Relaxed point defects in Cd2ZnSe2S (Cmc21)

Each is one defect in a periodic cell, named by the atoms that it adds and removes. Nearby atoms may have rearranged, and its site needn't be the most stable one. Unless it was free, the lattice is the bulk crystal's, which may come from another functional.

One interstitial S atom (Cd24S13Se24Zn12), relaxed in r2SCAN+rVV10 with the lattice free:
73
Lattice="-12.4948 0.0141 0.0309 -0.0333 0.034 13.4429 -18.7045 10.8348 -20.0907" pbc="T T T"
Se -20.263 10.428 -18.68
Zn -24.998 9.744 -16.853
Cd -16.87 9.537 -16.812
Cd -20.841 9.553 -16.281
Cd -26.959 8.503 -13.462
Zn -18.747 8.279 -13.443
Cd -22.952 8.524 -13.263
Se -16.767 9.544 -12.75
Se -20.641 9.545 -12.517
S -25.002 9.809 -12.502
Zn -18.675 6.032 -10.225
Zn -25.008 9.764 -10.167
Cd -10.467 5.869 -10.102
Cd -14.445 5.951 -10.054
Cd -16.676 9.589 -10.121
Cd -20.677 9.524 -9.738
Se -23.092 8.444 -9.427
S -18.566 8.135 -9.295
Se -26.911 8.51 -9.3
Zn -18.586 8.04 -6.967
Zn -12.481 4.636 -6.805
Cd -23.183 8.322 -6.778
S -20.71 8.991 -6.834
Cd -20.682 4.843 -6.684
Cd -16.671 4.794 -6.704
Cd -26.979 8.524 -6.648
Se -10.522 5.833 -5.969
Se -14.396 5.936 -6.006
Se -16.837 9.479 -6.016
S -18.657 6.068 -5.767
S -24.946 9.808 -5.76
Cd -8.251 2.285 -3.376
Zn -12.481 2.538 -3.422
Cd -14.46 5.982 -3.362
Zn -18.733 6.132 -3.418
Cd -4.286 2.331 -3.348
Cd -10.484 5.92 -3.325
Se -27.02 8.555 -2.66
Se -20.67 4.85 -2.635
Se -16.764 4.902 -2.634
Se -23.169 8.457 -2.497
S -12.498 4.653 -2.434
S -18.792 8.212 -2.348
Zn -6.287 1.044 -0.134
Zn -12.446 4.811 -0.099
Cd -10.643 1.202 0.032
Cd -14.579 1.732 -0.025
Cd -8.226 4.774 -0.021
Cd -16.752 4.985 0
Se -8.27 2.232 0.696
Se -4.458 2.446 0.728
Se -14.427 5.998 0.733
Se -10.473 5.969 0.704
S -12.447 2.747 0.943
S -18.784 6.173 0.903
Cd -8.252 2.325 3.344
Zn -12.512 2.57 3.281
Cd -4.242 2.3 3.367
Se -10.581 1.265 4.038
Se -20.675 4.885 4.107
Se -16.767 4.867 4.094
S -6.261 1.012 4.242
Se -14.438 1.377 4.261
S -12.497 4.664 4.299
Zn -6.292 1.069 6.582
Cd -10.559 1.275 6.685
Cd -14.501 1.264 6.908
Se -8.236 2.304 7.417
Se -4.351 2.293 7.455
S -12.495 2.592 7.683
Se -14.481 1.338 10.839
Se -10.596 1.281 10.82
S -6.287 1.018 10.972
